Relaxed structures from a DFT study of Sn on Si's site in Si3N4 (P63/m)

They can include metastable forms and reference structures, such as a clean host or a free molecule. Learned potentials proposed many of the starting structures, and made any amorphous part.

A periodic cell (N96Si71Sn), relaxed in HSE06:
168
Lattice="0 -13.173 0 11.4082 -6.5865 0 -3.8027 6.5865 11.6245" pbc="T T T"
N 8.649 -15.382 0.721
Si 5.493 -14.714 0.723
Sn 2.486 -14.271 0.726
Si 10.033 -14.342 0.717
N 5.158 -12.99 0.725
N 1.396 -11.203 0.728
N 8.979 -11.213 0.719
Si -0.199 -10.507 0.727
Si 7.397 -10.507 0.723
N 0.009 -8.791 0.724
N 7.611 -8.795 0.729
N 4.828 -8.726 0.732
Si 1.594 -8.106 0.729
Si 9.204 -8.125 0.727
Si 6.248 -7.74 0.736
N 1.405 -6.384 0.728
N 9.041 -6.396 0.727
N 5.211 -4.718 0.733
Si 3.648 -4.004 0.729
N 0.892 -2.27 0.727
N 4.003 -2.347 0.725
N 10.408 -17.594 2.186
Si 7.851 -15.868 2.183
N 6.295 -15.117 2.196
N 9.983 -13.392 2.163
Si 5.172 -12.015 2.182
Si 9.806 -11.671 2.173
Si 2.218 -11.561 2.233
N 6.586 -11.011 2.171
N 3.822 -10.938 2.179
Si 4.028 -9.229 2.182
N 2.431 -8.552 2.182
N 10.009 -8.579 2.198
N 6.235 -6.809 2.199
Si 1.38 -5.44 2.184
Si 9.007 -5.448 2.183
Si 6.043 -5.093 2.193
N -0.013 -4.424 2.208
N 2.793 -4.431 2.178
N 7.627 -4.407 2.183
Si 0.173 -2.71 2.204
N 2.392 -13.245 2.399
N 8.648 -15.373 3.637
Si 5.403 -14.688 3.627
Si 10.025 -14.325 3.618
N 5.217 -12.963 3.633
N 8.972 -11.212 3.621
Si -0.221 -10.476 3.649
Si 7.39 -10.509 3.628
N -0.003 -8.767 3.628
N 7.603 -8.795 3.65
N 4.823 -8.747 3.64
Si 1.593 -8.108 3.638
Si 9.19 -8.116 3.647
Si 6.235 -7.748 3.648
N 1.414 -6.385 3.637
N 9.024 -6.389 3.641
N 5.185 -4.613 3.626
Si 3.595 -3.906 3.626
N 1.017 -2.184 3.643
N 3.798 -2.181 3.627
N 1.381 -11.116 3.68
Si 2.41 -1.138 3.718
Si 5.181 -12.018 5.086
Si 2.206 -11.634 5.115
N 3.803 -10.975 5.09
N 6.581 -10.997 5.081
Si 4.014 -9.259 5.087
N 2.431 -8.551 5.09
N -1.418 -6.786 5.058
N 6.2 -6.789 5.091
Si 1.383 -5.431 5.084
Si 8.987 -5.435 5.09
Si -1.594 -5.062 5.072
Si 6.012 -5.065 5.086
N 0 -4.393 5.092
N 2.786 -4.407 5.08
N 7.604 -4.397 5.083
Si 0.211 -2.678 5.099
Si 7.817 -2.684 5.079
N -1.375 -1.975 5.096
N 6.232 -1.972 5.08
N -1.022 2.178 5.097
N 2.372 -0.19 5.154
N 8.624 -15.355 6.526
N 5.213 -12.97 6.536
N 8.977 -11.187 6.516
Si 7.39 -10.492 6.53
N -0.004 -8.775 6.532
N 4.823 -8.762 6.536
N 7.604 -8.777 6.544
Si 1.591 -8.104 6.539
Si 9.198 -8.106 6.546
Si -1.389 -7.739 6.497
Si 6.224 -7.739 6.541
N 1.41 -6.38 6.536
N 9.019 -6.381 6.543
N 5.174 -4.613 6.535
Si 3.588 -3.909 6.536
N 3.799 -2.192 6.539
Si 5.394 -1.522 6.532
N 1.372 -11.187 6.566
Si -0.215 -10.491 6.55
N 1.02 -2.181 6.554
Si 2.417 -1.153 6.578
N -1.432 -6.778 7.923
Si 5.184 -12.021 7.989
N 3.803 -10.98 7.992
N 6.583 -10.995 7.982
Si 4.016 -9.266 7.986
N 2.431 -8.555 7.99
N 6.191 -6.787 7.988
Si 1.379 -5.431 7.987
Si 6.012 -5.064 7.986
Si -1.598 -5.049 7.966
N -0.001 -4.391 7.994
N 2.78 -4.412 7.986
N 7.604 -4.394 7.982
Si 0.209 -2.676 8.002
Si 7.815 -2.679 7.98
N -1.371 -1.966 7.995
N 6.228 -1.978 7.981
N 2.396 -0.2 8.018
Si -2.42 1.156 7.995
Si 2.21 1.525 8.009
N -1.019 2.182 8.005
Si 7.384 -10.476 9.429
N -0.004 -8.767 9.448
N 4.846 -8.784 9.428
N 7.602 -8.766 9.445
Si 1.601 -8.1 9.444
Si -1.393 -7.724 9.358
Si 6.224 -7.737 9.436
N 1.414 -6.377 9.441
N 5.17 -4.628 9.439
N -2.422 -4.53 9.4
Si 3.588 -3.924 9.441
N 1.02 -2.164 9.448
N 3.799 -2.21 9.433
Si -2.21 -1.521 9.445
Si 5.386 -1.53 9.432
N -2.389 0.202 9.443
N 5.221 0.197 9.438
N -2.787 4.403 9.435
Si 2.432 -1.163 9.453
N 1.383 1.978 9.466
Si -0.208 2.681 9.459
N -1.411 -6.659 10.677
Si -1.585 -4.975 10.846
Si 5.205 -12.034 10.896
N 3.825 -10.992 10.894
N 6.605 -11.007 10.892
Si 4.049 -9.281 10.883
N 2.493 -8.53 10.875
N 6.181 -6.806 10.895
Si 1.369 -5.429 10.892
Si 6.003 -5.085 10.889
N 0.019 -4.352 10.904
N 2.784 -4.425 10.899
N 7.592 -4.423 10.866
Si 7.778 -2.71 10.874
Si 0.224 -2.644 10.906
N -1.372 -1.966 10.901
N 6.205 -1.993 10.88
N 2.432 -0.222 10.899
Si -2.423 1.146 10.896
Si 2.24 1.495 10.898
N -1.011 2.156 10.906

A periodic cell (N96Si71Sn, charge -2), relaxed in HSE06:
168
Lattice="0 -13.173 0 11.4082 -6.5865 0 -3.8027 6.5865 11.6245" pbc="T T T"
N 8.607 -15.304 0.735
Si 5.405 -14.683 0.714
Si 10.021 -14.34 0.728
N 5.212 -12.952 0.731
N 8.987 -11.265 0.723
N 1.398 -11.178 0.744
Si -0.207 -10.51 0.716
Si 7.421 -10.546 0.734
N 0.004 -8.784 0.734
N 4.866 -8.809 0.742
Si 1.593 -8.11 0.72
Si 9.235 -8.106 0.732
Si 6.328 -7.82 0.726
N 1.422 -6.369 0.724
N 9.046 -6.399 0.732
N 1.013 -2.154 0.734
N 3.786 -2.115 0.741
Si 2.399 -1.109 0.73
N 7.685 -8.861 0.786
N 5.002 -4.623 0.828
Si 3.537 -3.807 0.78
Si 5.975 -5.074 2.116
N 10.382 -17.583 2.174
Si 7.809 -15.857 2.159
N 6.225 -15.135 2.178
N 2.376 -13.36 2.197
N 10.023 -13.384 2.187
Si 5.183 -12.02 2.186
Si 9.815 -11.669 2.182
Si 2.215 -11.637 2.194
N 3.808 -10.975 2.199
N 6.597 -11.02 2.188
Si 4.027 -9.262 2.183
N 10.054 -8.558 2.198
N 2.441 -8.547 2.177
N 6.223 -6.816 2.16
Si 1.363 -5.42 2.184
Si 8.964 -5.432 2.157
N -0.019 -4.389 2.179
N 7.581 -4.394 2.193
N 2.681 -4.316 2.219
Si 0.222 -2.676 2.189
N 8.62 -15.35 3.626
Si 5.393 -14.696 3.627
Si 10.026 -14.336 3.63
N 5.204 -12.969 3.639
N 1.374 -11.193 3.642
N 8.976 -11.21 3.631
Si -0.218 -10.501 3.623
Si 7.393 -10.498 3.637
N 0.003 -8.784 3.633
N 4.827 -8.762 3.639
N 7.609 -8.785 3.646
Si 1.595 -8.107 3.63
Si 9.2 -8.102 3.633
Si 6.231 -7.735 3.622
N 1.412 -6.38 3.632
N 9.013 -6.379 3.629
N 5.161 -4.645 3.634
Si 3.588 -3.915 3.636
N 1.019 -2.164 3.644
N 3.803 -2.195 3.639
Si 2.426 -1.151 3.641
Si 5.174 -12.02 5.094
Si 2.202 -11.651 5.102
N 3.797 -10.976 5.085
N 6.582 -11 5.088
Si 4.016 -9.262 5.091
N 2.431 -8.552 5.085
N -1.408 -6.79 5.08
N 6.202 -6.798 5.084
Si 1.381 -5.43 5.085
Si 8.982 -5.43 5.077
Si -1.592 -5.065 5.081
Si 6.007 -5.072 5.073
N -0.001 -4.388 5.08
N 2.779 -4.41 5.096
N 7.6 -4.392 5.093
Si 0.214 -2.669 5.09
Si 7.814 -2.676 5.076
N -1.373 -1.967 5.091
N 6.23 -1.969 5.081
N 2.399 -0.204 5.092
N -1.026 2.179 5.073
N 8.622 -15.339 6.524
N 5.21 -12.966 6.543
N 1.357 -11.228 6.541
N 8.979 -11.193 6.528
Si -0.218 -10.502 6.532
Si 7.385 -10.5 6.545
N -0.001 -8.78 6.527
N 4.819 -8.765 6.542
N 7.61 -8.786 6.538
Si 1.59 -8.11 6.541
Si 9.199 -8.105 6.544
Si -1.381 -7.74 6.533
Si 6.225 -7.749 6.535
N 1.4 -6.383 6.534
N 9.018 -6.379 6.537
N 5.175 -4.628 6.537
Si 3.596 -3.913 6.54
N 1.025 -2.173 6.538
N 3.807 -2.198 6.53
Si 5.398 -1.517 6.538
Si 2.43 -1.146 6.553
Si 5.16 -12.019 8.015
N 3.778 -10.981 7.98
N 6.58 -10.998 7.994
Si 4.007 -9.27 8.009
N 2.423 -8.549 7.99
N -1.429 -6.773 7.975
N 6.222 -6.799 7.98
Si 1.381 -5.433 7.988
Si -1.588 -5.05 7.979
Si 6.013 -5.084 7.984
N 0.005 -4.388 7.969
N 2.795 -4.434 7.987
N 7.587 -4.39 7.994
Si 0.223 -2.674 7.994
Si 7.827 -2.677 7.98
N -1.363 -1.961 7.996
N 6.251 -1.972 7.974
N 2.421 -0.228 8.015
Si -2.44 1.167 7.985
N -1.122 2.272 7.951
Si 2.172 1.514 8.058
N 1.199 1.964 9.346
N 7.609 -8.784 9.437
N -0.017 -8.702 9.427
N 4.805 -8.718 9.434
Si 6.219 -7.753 9.439
Si -1.404 -7.696 9.442
N 1.408 -6.366 9.441
N 5.185 -4.679 9.446
N -2.405 -4.591 9.427
Si 3.619 -3.96 9.44
N 3.882 -2.274 9.389
N 1.063 -2.222 9.433
Si 5.432 -1.519 9.439
Si 2.526 -1.233 9.448
N -2.38 0.217 9.446
N 5.244 0.187 9.439
Si -0.267 2.779 9.39
N -2.79 4.432 9.436
Si 7.398 -10.509 9.453
Si 1.602 -8.096 9.455
Si -2.21 -1.523 9.452
Si 5.129 -11.987 10.898
N 6.666 -11.064 10.897
N 3.896 -10.942 10.898
Si 4.002 -9.329 10.897
N 2.436 -8.512 10.897
N -1.447 -6.756 10.898
N 6.234 -6.808 10.896
Si 1.388 -5.429 10.899
Si 6.028 -5.098 10.896
Si -1.591 -5.029 10.898
N 0.012 -4.388 10.897
N 2.805 -4.43 10.899
N 7.6 -4.39 10.898
Si 0.237 -2.673 10.9
Si 7.832 -2.676 10.897
N -1.393 -2.034 10.899
N 6.251 -1.982 10.898
N 2.606 -0.401 10.9
Sn 0.72 0.54 10.899
Si -2.414 1.182 10.897
N -1.113 2.354 10.898

A periodic cell (N96Si71Sn, charge -1, net moment 1 μB), relaxed in HSE06:
168
Lattice="0 -13.173 0 11.4082 -6.5865 0 -3.8027 6.5865 11.6245" pbc="T T T"
N 8.621 -15.343 0.73
Si 5.383 -14.699 0.728
Si 10.029 -14.341 0.733
N 5.204 -12.964 0.725
N 8.99 -11.26 0.728
N 1.385 -11.171 0.716
Si 7.417 -10.553 0.741
Si -0.213 -10.497 0.714
N 0.01 -8.781 0.729
N 4.839 -8.778 0.741
Si 1.602 -8.1 0.726
Si 9.214 -8.119 0.737
N 1.433 -6.371 0.729
N 9.04 -6.395 0.734
N 1.007 -2.17 0.726
N 3.759 -2.119 0.722
Si 2.382 -1.108 0.715
N 7.664 -8.866 0.821
Si 6.294 -7.829 0.757
Si 3.528 -3.82 0.799
N 5.106 -4.362 1.041
N 10.386 -17.582 2.165
Si 7.812 -15.845 2.179
N 6.248 -15.098 2.186
N 2.366 -13.36 2.178
N 10.011 -13.391 2.189
Si 5.177 -12.027 2.18
Si 9.812 -11.671 2.187
Si 2.21 -11.637 2.161
N 3.804 -10.976 2.18
N 6.59 -11.028 2.19
Si 4.018 -9.261 2.185
N 2.435 -8.551 2.182
N 10.049 -8.557 2.194
N 6.208 -6.792 2.18
Si 1.359 -5.429 2.191
Si 8.982 -5.435 2.175
N -0.02 -4.396 2.181
N 2.7 -4.354 2.229
N 7.606 -4.39 2.222
Si 0.215 -2.682 2.185
Si 6.002 -5.044 2.275
N 8.626 -15.352 3.637
Si 5.398 -14.69 3.631
Si 10.028 -14.335 3.639
N 5.193 -12.969 3.637
N 1.369 -11.191 3.6
N 8.972 -11.211 3.632
Si -0.219 -10.498 3.615
Si 7.389 -10.501 3.636
N 0.002 -8.784 3.634
N 4.826 -8.761 3.638
Si 1.593 -8.107 3.634
Si 9.198 -8.109 3.635
Si 6.228 -7.735 3.64
N 1.402 -6.383 3.639
N 9.014 -6.385 3.632
N 1.022 -2.174 3.633
N 3.809 -2.199 3.623
Si 2.427 -1.158 3.618
N 7.605 -8.785 3.653
N 5.156 -4.645 3.729
Si 3.584 -3.915 3.656
Si 2.208 -11.66 5.032
Si 5.174 -12.02 5.085
N 3.797 -10.977 5.067
N 6.58 -11.001 5.087
Si 4.015 -9.262 5.088
N 2.433 -8.548 5.085
N -1.41 -6.791 5.086
N 6.208 -6.801 5.106
Si 1.372 -5.429 5.09
Si 8.981 -5.434 5.081
Si -1.595 -5.066 5.082
Si 6.01 -5.079 5.143
N -0.006 -4.387 5.079
N 2.769 -4.407 5.109
N 7.599 -4.396 5.112
Si 0.214 -2.672 5.083
Si 7.816 -2.679 5.086
N -1.372 -1.97 5.088
N 6.233 -1.97 5.083
N 2.402 -0.21 5.065
N -1.033 2.181 5.061
N 1.354 -11.226 6.447
N 8.626 -15.348 6.533
N 5.211 -12.971 6.534
N 8.978 -11.193 6.527
Si -0.22 -10.498 6.513
Si 7.389 -10.502 6.538
N 0.003 -8.78 6.535
N 4.825 -8.767 6.54
N 7.611 -8.79 6.546
Si 1.593 -8.1 6.538
Si 9.199 -8.11 6.54
Si 6.23 -7.756 6.548
Si -1.381 -7.74 6.539
N 1.386 -6.38 6.537
N 9.013 -6.387 6.535
N 1.022 -2.172 6.533
N 3.802 -2.198 6.522
Si 5.396 -1.523 6.535
Si 2.426 -1.147 6.529
N 5.166 -4.628 6.58
Si 3.585 -3.914 6.555
Si 2.199 1.543 7.9
N -1.102 2.234 7.941
Si 5.179 -12.023 7.992
N 3.803 -10.977 7.954
N 6.587 -11 7.99
Si 4.009 -9.259 7.996
N 2.444 -8.511 7.984
N -1.441 -6.771 7.979
N 6.213 -6.807 7.998
Si 1.372 -5.44 7.995
Si 6.011 -5.088 8.015
Si -1.594 -5.048 7.978
N 0 -4.388 7.977
N 2.783 -4.439 7.999
N 7.587 -4.397 8.002
Si 0.216 -2.674 7.986
Si 7.821 -2.683 7.984
N -1.368 -1.966 7.991
N 6.247 -1.969 7.976
N 2.405 -0.205 7.991
Si -2.442 1.156 7.982
N 1.303 2.223 9.134
Si 7.394 -10.499 9.443
N 4.818 -8.757 9.446
N 7.616 -8.782 9.447
N -0.045 -8.704 9.44
Si 1.579 -8.112 9.442
Si -1.421 -7.693 9.444
N 1.4 -6.377 9.449
N -2.417 -4.585 9.428
Si 3.614 -3.966 9.445
N 3.862 -2.28 9.353
N 1.037 -2.191 9.43
Si -2.201 -1.514 9.447
Si 5.411 -1.532 9.433
Si 2.492 -1.242 9.413
N -2.368 0.216 9.444
N 5.236 0.192 9.433
Si -0.275 2.767 9.371
N -2.795 4.417 9.442
Si 6.227 -7.756 9.451
N 5.187 -4.674 9.469
Si 5.165 -12.023 10.895
N 3.841 -10.971 10.9
N 6.606 -11.018 10.891
Si 4.006 -9.29 10.9
N 2.416 -8.559 10.897
N 6.223 -6.813 10.905
N -1.468 -6.749 10.891
Si 1.38 -5.432 10.9
Si 6.04 -5.097 10.91
Si -1.592 -5.027 10.885
N 0.008 -4.379 10.893
N 2.796 -4.427 10.905
N 7.623 -4.4 10.902
Si 0.236 -2.663 10.897
Si 7.815 -2.682 10.896
N -1.358 -1.963 10.899
N 6.229 -1.987 10.897
N 2.715 -0.489 10.897
Si -2.381 1.171 10.899
Sn 1.899 1.374 10.9
N -1.005 2.239 10.897

A periodic cell (N96Si71Sn), relaxed in HSE06:
168
Lattice="0 -13.173 0 11.4082 -6.5865 0 -3.8027 6.5865 11.6245" pbc="T T T"
N 8.63 -15.281 0.749
Si 5.382 -14.705 0.732
Si 10.058 -14.309 0.741
N 5.22 -12.977 0.725
N 1.404 -11.18 0.725
N 8.981 -11.226 0.729
Si -0.178 -10.488 0.726
Si 7.402 -10.52 0.735
N 0.02 -8.773 0.731
N 4.825 -8.798 0.744
Si 1.612 -8.099 0.728
Si 9.2 -8.115 0.728
Si 6.233 -7.794 0.75
N 1.423 -6.373 0.732
N 9.032 -6.387 0.718
N 1.013 -2.174 0.723
N 3.774 -2.163 0.72
Si 2.398 -1.13 0.718
N 7.623 -8.812 0.758
Si 3.511 -3.863 0.778
N 5.057 -4.554 0.947
N 10.383 -17.576 2.158
Si 7.812 -15.839 2.18
N 6.226 -15.139 2.183
N 2.381 -13.374 2.176
N 10.026 -13.371 2.196
Si 5.188 -12.031 2.183
Si 2.219 -11.651 2.171
Si 9.808 -11.654 2.188
N 3.81 -10.99 2.19
N 6.589 -11.013 2.185
Si 4.014 -9.276 2.192
N 2.436 -8.556 2.186
N 10.035 -8.558 2.181
N 6.198 -6.801 2.189
Si 1.352 -5.432 2.195
Si 8.978 -5.429 2.165
N -0.019 -4.389 2.179
N 2.708 -4.366 2.224
N 7.586 -4.39 2.176
Si 0.209 -2.677 2.179
Si 5.989 -5.071 2.266
N 8.621 -15.348 3.634
Si 5.389 -14.697 3.637
Si 10.029 -14.33 3.638
N 5.207 -12.974 3.637
N 1.367 -11.201 3.606
N 8.97 -11.208 3.636
Si -0.22 -10.499 3.615
Si 7.388 -10.502 3.638
N -0.001 -8.786 3.632
N 4.823 -8.771 3.643
N 7.603 -8.787 3.642
Si 1.591 -8.11 3.635
Si 9.194 -8.107 3.629
Si 6.224 -7.747 3.644
N 1.401 -6.386 3.642
N 9.005 -6.38 3.619
N 1.013 -2.173 3.629
N 3.799 -2.199 3.63
Si 2.418 -1.159 3.623
N 5.15 -4.632 3.701
Si 3.57 -3.911 3.659
Si 2.203 -11.66 5.046
Si 5.175 -12.022 5.088
N 3.794 -10.982 5.085
N 6.578 -11.001 5.089
Si 4.011 -9.266 5.092
N 2.427 -8.559 5.088
N -1.412 -6.793 5.088
N 6.198 -6.799 5.098
Si 1.369 -5.435 5.094
Si 8.974 -5.435 5.074
Si -1.598 -5.069 5.083
Si 6.004 -5.075 5.127
N -0.009 -4.393 5.08
N 2.765 -4.409 5.108
N 7.594 -4.394 5.092
Si 0.207 -2.677 5.079
Si 7.81 -2.677 5.085
N -1.377 -1.969 5.081
N 6.226 -1.971 5.088
N 2.396 -0.21 5.071
N -1.038 2.178 5.058
N 8.617 -15.346 6.534
N 5.205 -12.967 6.544
N 1.347 -11.217 6.47
N 8.976 -11.201 6.533
Si -0.233 -10.496 6.509
Si 7.389 -10.502 6.538
N -0.005 -8.784 6.534
N 4.82 -8.765 6.545
N 7.606 -8.789 6.542
Si 1.587 -8.111 6.538
Si 9.196 -8.11 6.534
Si -1.387 -7.743 6.537
Si 6.229 -7.748 6.545
N 1.402 -6.389 6.542
N 9.006 -6.386 6.527
N 1.019 -2.181 6.528
N 3.801 -2.2 6.532
Si 5.391 -1.52 6.54
Si 2.421 -1.16 6.525
N 5.164 -4.624 6.566
Si 3.583 -3.914 6.553
Si 2.186 1.515 7.906
N -1.095 2.222 7.944
Si 5.177 -12.016 7.998
N 3.784 -10.977 7.998
N 6.583 -10.992 7.998
Si 4.01 -9.253 7.997
N 2.423 -8.553 7.991
N -1.425 -6.786 7.984
N 6.225 -6.786 7.987
Si 1.384 -5.444 7.996
Si -1.585 -5.063 7.976
Si 6.006 -5.07 8.006
N 0.006 -4.403 7.974
N 2.784 -4.426 8.003
N 7.587 -4.389 7.996
Si 0.212 -2.688 7.977
Si 7.814 -2.677 7.987
N -1.367 -1.969 7.983
N 6.233 -1.971 7.987
N 2.396 -0.214 7.981
Si -2.45 1.154 7.975
N 1.254 2.033 9.225
Si 7.428 -10.489 9.431
N 7.626 -8.774 9.442
N -0.029 -8.749 9.445
N 4.827 -8.696 9.428
Si 1.579 -8.118 9.442
Si -1.405 -7.716 9.443
Si 6.256 -7.724 9.441
N -2.398 -4.594 9.426
N 1.022 -2.211 9.426
N 3.821 -2.226 9.416
Si -2.19 -1.512 9.441
Si 5.398 -1.528 9.44
Si 2.43 -1.208 9.42
N -2.379 0.214 9.438
N 5.229 0.2 9.446
Si -0.292 2.724 9.391
N -2.79 4.413 9.443
N 1.417 -6.391 9.453
N 5.178 -4.64 9.461
Si 3.599 -3.933 9.451
Si 5.287 -12.019 10.895
N 6.688 -11.022 10.891
N 4.031 -10.882 10.899
Si 4.077 -9.189 10.901
N 2.417 -8.617 10.899
N -1.441 -6.772 10.893
N 6.234 -6.79 10.903
Si 1.386 -5.437 10.901
Si 6.026 -5.071 10.907
Si -1.585 -5.049 10.888
N 0.01 -4.396 10.895
N 2.789 -4.42 10.905
N 7.613 -4.39 10.9
Si 0.227 -2.681 10.897
Si 7.813 -2.676 10.895
N -1.352 -1.957 10.897
N 6.227 -1.978 10.896
N 2.409 -0.366 10.897
Si -2.412 1.157 10.897
Sn 2.19 1.602 10.898
N -1.012 2.191 10.897

A periodic cell (N96Si71Sn, charge -1, net moment 1 μB), relaxed in HSE06:
168
Lattice="0 -13.173 0 11.4082 -6.5865 0 -3.8027 6.5865 11.6245" pbc="T T T"
N 8.608 -15.321 0.73
Si 5.402 -14.682 0.716
Si 2.39 -14.277 0.726
Si 10.019 -14.345 0.728
N 5.207 -12.955 0.73
N 8.991 -11.263 0.723
N 1.395 -11.171 0.732
Si 7.422 -10.554 0.735
Si -0.212 -10.507 0.71
N 0.007 -8.784 0.728
N 4.846 -8.789 0.743
Si 1.596 -8.11 0.726
Si 9.231 -8.105 0.731
N 1.443 -6.371 0.728
N 9.031 -6.399 0.728
N 1.022 -2.176 0.727
N 3.776 -2.113 0.735
N 7.679 -8.863 0.783
Si 6.314 -7.844 0.757
Si 3.512 -3.792 0.81
N 5.021 -4.564 0.89
N 10.383 -17.586 2.167
Si 7.81 -15.853 2.163
N 6.221 -15.14 2.178
N 2.367 -13.359 2.189
N 10.02 -13.389 2.185
Si 5.181 -12.021 2.185
Si 9.812 -11.674 2.184
Si 2.211 -11.634 2.183
N 3.806 -10.976 2.192
N 6.594 -11.019 2.186
Si 4.018 -9.263 2.19
N 2.435 -8.551 2.182
N 10.054 -8.557 2.191
N 6.213 -6.811 2.166
Si 1.358 -5.427 2.193
Si 8.97 -5.435 2.158
Si 5.996 -5.066 2.178
N -0.02 -4.395 2.178
N 7.589 -4.394 2.205
N 2.682 -4.326 2.232
Si 0.219 -2.682 2.187
N 8.617 -15.349 3.627
Si 5.392 -14.695 3.629
Si 10.024 -14.337 3.632
N 5.202 -12.971 3.637
N 1.371 -11.191 3.628
N 8.974 -11.211 3.63
Si -0.221 -10.501 3.615
Si 7.392 -10.5 3.637
N -0.001 -8.786 3.633
N 4.824 -8.761 3.641
N 7.607 -8.785 3.642
Si 1.59 -8.111 3.635
Si 9.2 -8.105 3.63
Si 6.228 -7.737 3.634
N 1.41 -6.384 3.638
N 9.01 -6.383 3.626
N 1.018 -2.17 3.639
N 3.8 -2.195 3.635
Si 2.421 -1.151 3.633
N 5.158 -4.641 3.659
Si 3.582 -3.912 3.655
Si 5.174 -12.021 5.091
Si 2.203 -11.651 5.079
N 3.796 -10.977 5.079
N 6.58 -11 5.086
Si 4.013 -9.263 5.094
N 2.427 -8.555 5.088
N -1.411 -6.791 5.081
N 6.201 -6.797 5.092
Si 1.376 -5.433 5.091
Si 8.978 -5.434 5.074
Si -1.595 -5.066 5.081
Si 6.006 -5.073 5.096
N -0.003 -4.39 5.079
N 2.775 -4.41 5.106
N 7.598 -4.393 5.098
Si 0.211 -2.672 5.085
Si 7.812 -2.677 5.077
N -1.374 -1.97 5.087
N 6.227 -1.973 5.081
N 2.395 -0.204 5.083
N -1.03 2.176 5.063
N 8.621 -15.344 6.526
N 5.208 -12.968 6.54
N 1.355 -11.223 6.517
N 8.978 -11.192 6.527
Si -0.223 -10.498 6.513
Si 7.385 -10.502 6.542
N -0.004 -8.78 6.53
N 4.817 -8.763 6.544
N 7.606 -8.788 6.538
Si 1.589 -8.11 6.542
Si 9.195 -8.11 6.537
Si 6.224 -7.752 6.541
Si -1.386 -7.739 6.533
N 1.397 -6.385 6.539
N 9.015 -6.384 6.532
Si 3.592 -3.913 6.55
N 1.022 -2.173 6.535
N 3.804 -2.197 6.533
Si 5.398 -1.518 6.537
Si 2.426 -1.148 6.54
N 5.171 -4.628 6.551
N -1.121 2.261 7.938
Si 5.168 -12.022 8.008
N 3.787 -10.98 7.967
N 6.582 -11.001 7.993
Si 4.008 -9.266 8.008
N 2.419 -8.553 7.993
N -1.438 -6.772 7.976
N 6.22 -6.803 7.988
Si 1.378 -5.434 7.991
Si 6.011 -5.089 7.993
Si -1.592 -5.047 7.978
N 0.003 -4.389 7.973
N 2.79 -4.432 7.996
N 7.586 -4.396 7.997
Si 0.215 -2.676 7.984
Si 7.824 -2.683 7.979
N -1.368 -1.964 7.99
N 6.251 -1.971 7.977
N 2.41 -0.223 8.008
Si -2.445 1.159 7.977
Si 2.194 1.522 7.995
N 1.219 2.024 9.284
N 7.612 -8.784 9.442
N -0.027 -8.7 9.432
N 4.806 -8.734 9.441
Si 6.217 -7.758 9.445
Si -1.413 -7.69 9.44
N 1.404 -6.368 9.444
N -2.408 -4.584 9.429
Si 3.62 -3.967 9.445
N 3.876 -2.276 9.391
N 1.043 -2.202 9.43
Si -2.207 -1.523 9.446
Si 5.428 -1.518 9.437
Si 2.511 -1.257 9.417
N -2.359 0.216 9.442
N 5.229 0.188 9.439
Si -0.291 2.795 9.36
N -2.781 4.411 9.44
Si 7.393 -10.507 9.451
Si 1.598 -8.096 9.455
N 5.188 -4.677 9.455
Si 5.119 -11.985 10.895
N 6.642 -11.051 10.893
N 3.847 -10.965 10.898
Si 3.993 -9.342 10.898
N 2.426 -8.526 10.898
N -1.457 -6.755 10.895
N 6.238 -6.81 10.899
Si 1.385 -5.431 10.9
Si 6.034 -5.1 10.901
Si -1.594 -5.03 10.893
N 0.009 -4.386 10.896
N 2.799 -4.427 10.902
N 7.614 -4.393 10.899
Si 0.236 -2.677 10.899
Si 7.823 -2.676 10.896
N -1.359 -1.972 10.898
N 6.246 -1.981 10.896
N 2.606 -0.443 10.899
Sn 1.038 0.814 10.899
Si -2.416 1.163 10.897
N -1.031 2.253 10.897
